Relaxed structures from a DFT study of ZrBr3 (P63/mcm)

They can include metastable forms and reference structures, such as a clean host or a free molecule. Learned potentials proposed many of the starting structures, and made any amorphous part.

A crystal (ZrBr3), relaxed in rev-vdW-DF2:
{"group": "P6_3/mcm", "cell": {"a": 6.783, "c": 6.192}, "sites": [["Br", "6g", 0, 0.3262, 0.25], ["Zr", "2b", 0, 0, 0]]}
